Relaxed crystal structures

ThAsSe (P21/c), relaxed in r2SCAN:
{"group": "P2_1/c", "cell": {"a": 8.443, "b": 4.189, "c": 8.344, "beta": 90.12}, "sites": [["As", "4e", -0.0007, 0.2111, 0.1206], ["Th", "4e", 0.2601, 0.2305, 0.3727], ["Se", "4e", 0.6306, 0.2444, 0.3754]]}

RbW3Se3 (P63/m), relaxed in r2SCAN:
{"group": "P6_3/m", "cell": {"a": 9.485, "c": 4.474}, "sites": [["Rb", "2d", "2/3", "1/3", 0.25], ["W", "6h", 0.1726, 0.0266, 0.25], ["Se", "6h", 0.2941, 0.3492, 0.25]]}

ThTe2Se (P21/m), relaxed in r2SCAN:
{"group": "P2_1/m", "cell": {"a": 5.918, "b": 4.369, "c": 10.586, "beta": 97.33}, "sites": [["Th", "2e", 0.2812, 0.25, 0.6427], ["Se", "2e", 0.7648, 0.25, 0.5494], ["Te", "2e", 0.4254, 0.25, 0.1895], ["Te", "2e", 0.885, 0.25, 0.1587]]}

ThTe2Se (Pmmn), no spin, relaxed in r2SCAN:
{"group": "Pmmn", "origin": 2, "cell": {"a": 5.968, "b": 4.358, "c": 10.679}, "sites": [["Th", "2a", 0.25, 0.25, 0.6384], ["Se", "2b", 0.75, 0.25, 0.5505], ["Te", "4f", 0.5186, 0.25, 0.1805]]}

Th2Te5Se (Pmmn), relaxed in r2SCAN:
{"group": "Pmmn", "origin": 2, "cell": {"a": 6.148, "b": 4.399, "c": 21.725}, "sites": [["Th", "2a", 0.25, 0.25, 0.5662], ["Se", "2b", 0.75, 0.25, 0.5254], ["Te", "4f", 0.5265, 0.25, 0.3454], ["Th", "2a", 0.25, 0.25, 0.0781], ["Te", "2b", 0.75, 0.25, 0.0294], ["Te", "4f", 0.5253, 0.25, 0.8353]]}

Th3Ge2Se2 (I213), relaxed in r2SCAN:
{"group": "I2_13", "cell": {"a": 8.941}, "sites": [["Th", "12b", 0.3652, 0, 0.25], ["Ge", "8a", 0.0781, 0.0781, 0.0781], ["Se", "8a", 0.3274, 0.3274, 0.3274]]}
